Relaxed structures: MgI2 on BiTeI

In the stack, the two sheets are strained by up to about 3% to share a cell.

The stack (Bi12I38Mg13Te12), relaxed in r2SCAN+rVV10:
75
Lattice="15.037 0 0 -7.5185 13.0224 0 0 0 24.9206" pbc="T T F"
Te 5.013 0.003 6.991
Te 12.532 0.001 6.994
Te 1.253 2.169 6.995
Te 8.775 2.175 6.991
Te -2.507 4.342 6.993
Te 5.015 4.339 6.991
Te 1.254 6.507 6.991
Te 8.769 6.512 6.99
Te -2.51 8.682 6.99
Te 5.012 8.678 6.991
Te 1.255 10.852 6.99
Te 8.768 10.853 6.993
Bi 0 0.001 8.716
Bi 7.518 0.002 8.706
Bi 3.759 2.171 8.712
Bi 11.278 2.171 8.713
Bi 0 4.339 8.712
Bi 7.519 4.341 8.712
Bi 3.761 6.51 8.71
Bi 11.277 6.51 8.71
Bi 0 8.68 8.702
Bi 7.518 8.681 8.712
Bi -3.761 10.852 8.707
Bi 3.761 10.853 8.708
I 2.511 0.012 10.8
I 6.278 2.175 10.797
I 13.781 2.168 10.81
I 2.499 4.336 10.803
I 10.024 4.343 10.806
I -1.27 6.513 10.781
I 6.264 6.507 10.809
I -5.019 8.696 10.794
I 2.502 8.666 10.776
I 6.269 10.846 10.805
I -1.248 10.86 10.764
I 2.521 13.014 10.787
I 8.969 0.505 14.587
I 4.93 1.501 14.577
I 0.895 2.505 14.568
I 11.878 3.506 14.571
I 7.829 4.514 14.561
I 3.794 5.52 14.569
I -0.251 6.516 14.6
I -4.31 7.51 14.578
I 6.674 8.522 14.564
I 2.627 9.529 14.596
I -1.434 10.517 14.61
I -5.483 11.511 14.572
I 5.504 12.527 14.566
Mg 0.284 0.165 16.236
Mg 11.28 1.143 16.245
Mg 7.28 2.195 16.248
Mg 3.234 3.176 16.244
Mg -0.851 4.164 16.246
Mg 10.151 5.205 16.238
Mg 6.108 6.185 16.241
Mg 8.976 9.196 16.247
Mg 4.935 10.175 16.248
Mg 2.065 7.163 16.251
Mg -2.017 8.211 16.251
Mg 0.89 11.155 16.253
Mg -3.192 12.207 16.251
I 2.613 0.839 17.914
I 13.608 1.837 17.915
I 9.57 2.849 17.913
I 5.521 3.846 17.915
I 1.472 4.838 17.916
I -2.579 5.849 17.916
I 8.407 6.852 17.915
I 4.364 7.847 17.919
I 0.314 8.844 17.923
I -3.747 9.856 17.921
I 7.244 10.856 17.916
I 3.203 11.854 17.92
I -0.848 12.861 17.91
